Relaxed structures from a DFT study of these cases:
- a 2-atom Ag cluster on α-cristobalite SiO2(101) with 4.9 single silanols per nm²
- a single Ag adatom on α-cristobalite SiO2(101) with 4.9 single silanols per nm²
- a 3-atom Ag cluster on α-cristobalite SiO2(101) with 4.9 single silanols per nm²
- a 4-atom Ag cluster on α-cristobalite SiO2(101) with 4.9 single silanols per nm²
- a 5-atom Ag cluster on α-cristobalite SiO2(101) with 4.9 single silanols per nm²
- a 6-atom Ag cluster on α-cristobalite SiO2(101) with 4.9 single silanols per nm²

They can include metastable forms and reference structures, such as a clean host or a free molecule. Learned potentials proposed many of the starting structures, and made any amorphous part.

A slab (Ag6H16O64Si32), relaxed in rev-vdW-DF2 with the first 40 atoms held:
118
Lattice="12.8567 0 0 -2.0524 12.6918 0 0 0 26.8" pbc="T T F"
H 7.08 2.814 2
H 3.353 5.987 2
H -0.375 9.16 2
H 8.755 12.333 2
H 1.73 0.184 2.474
H 10.859 3.357 2.474
H 7.132 6.53 2.474
H 3.405 9.703 2.474
O 5.86 1.102 3.332
O 2.133 4.275 3.332
O 11.262 7.448 3.332
O 7.535 10.621 3.332
Si 6.589 2.542 3.355
Si 2.862 5.715 3.355
Si -0.866 8.888 3.355
Si 8.264 12.061 3.355
Si 2.254 0.294 3.843
O 9.267 0.518 3.774
Si 11.383 3.467 3.843
O 5.539 3.691 3.774
Si 7.656 6.64 3.843
O 1.812 6.864 3.774
Si 3.929 9.813 3.843
O 10.941 10.037 3.774
O 0 2.816 3.898
O 9.129 5.989 3.898
O 5.402 9.162 3.898
O 1.675 12.335 3.898
Si 5.232 0.017 4.345
O 2.383 1.84 4.29
Si 1.505 3.19 4.345
O 11.512 5.013 4.29
Si 10.634 6.363 4.345
O 7.785 8.186 4.29
Si 6.907 9.536 4.345
O 4.058 11.359 4.29
O 7.806 2.578 4.414
O 4.078 5.75 4.414
O 0.351 8.923 4.414
O 9.48 12.096 4.414
Si 9.105 1.714 4.873
O 10.414 2.675 4.891
Si 5.376 4.888 4.874
O 6.689 5.844 4.891
Si 1.649 8.063 4.863
O 2.962 9.017 4.892
Si 10.783 11.237 4.873
O -0.765 12.196 4.888
O 5.258 0.665 5.834
O 1.542 3.842 5.83
O 6.942 10.167 5.842
O 10.648 6.971 5.862
O 8.893 1.126 6.375
O 5.154 4.315 6.382
O 1.396 7.483 6.357
O 10.596 10.67 6.384
O 0.072 2.127 7.205
O 5.482 8.469 7.243
Si 4.597 0.395 7.288
Si 0.85 3.557 7.262
O 9.141 5.326 7.296
Si 9.965 6.737 7.316
Si 6.271 9.898 7.294
O 1.783 11.646 7.257
O 3.544 1.587 7.63
O -0.206 4.75 7.593
O 5.23 11.104 7.622
O 8.98 7.971 7.671
Si 9.385 1.315 7.921
Si 5.622 4.496 7.935
Si 1.928 7.665 7.883
Si -1.759 10.872 7.926
O 3.387 6.972 8.03
O 10.871 0.701 8.137
O 7.087 3.826 8.158
O -0.287 10.229 8.152
O 9.507 2.892 8.309
O 2.108 9.223 8.301
O -1.619 12.444 8.328
O 5.761 0.436 8.425
Si 12.415 1.117 8.389
O 1.988 3.588 8.422
Si 8.627 4.25 8.408
O 5.775 6.061 8.353
Si 4.908 7.442 8.374
O 7.416 9.921 8.449
Si 1.267 10.611 8.417
O 11.095 6.66 8.497
Si 3.301 2.7 8.797
Si -0.375 5.854 8.776
O 0.855 6.908 8.849
Si 8.768 9.099 8.845
Si 5.01 12.218 8.795
O 8.353 0.518 8.892
O 4.576 3.706 8.899
O 10.041 10.108 8.886
O -0.256 1.885 9.835
O 5.058 8.271 9.775
O 8.765 4.897 9.922
O 1.485 11.305 9.887
H 9.538 5.46 10.11
H 0.64 1.824 10.223
O 2.92 1.971 10.215
H -0.565 4.121 10.214
O -0.475 5.097 10.241
O 4.639 11.489 10.214
O 8.659 8.429 10.321
H 2.386 11.225 10.261
H 3.297 1.088 10.384
H 4.972 10.581 10.355
H 4.889 7.798 10.623
H 7.794 8.111 10.644
Ag 6.97 5.463 11.511
Ag 1.651 5.707 11.556
Ag 4.297 5.377 11.85
Ag 3.048 7.666 12.722
Ag 5.829 7.41 12.93
Ag 4.581 9.7 13.553
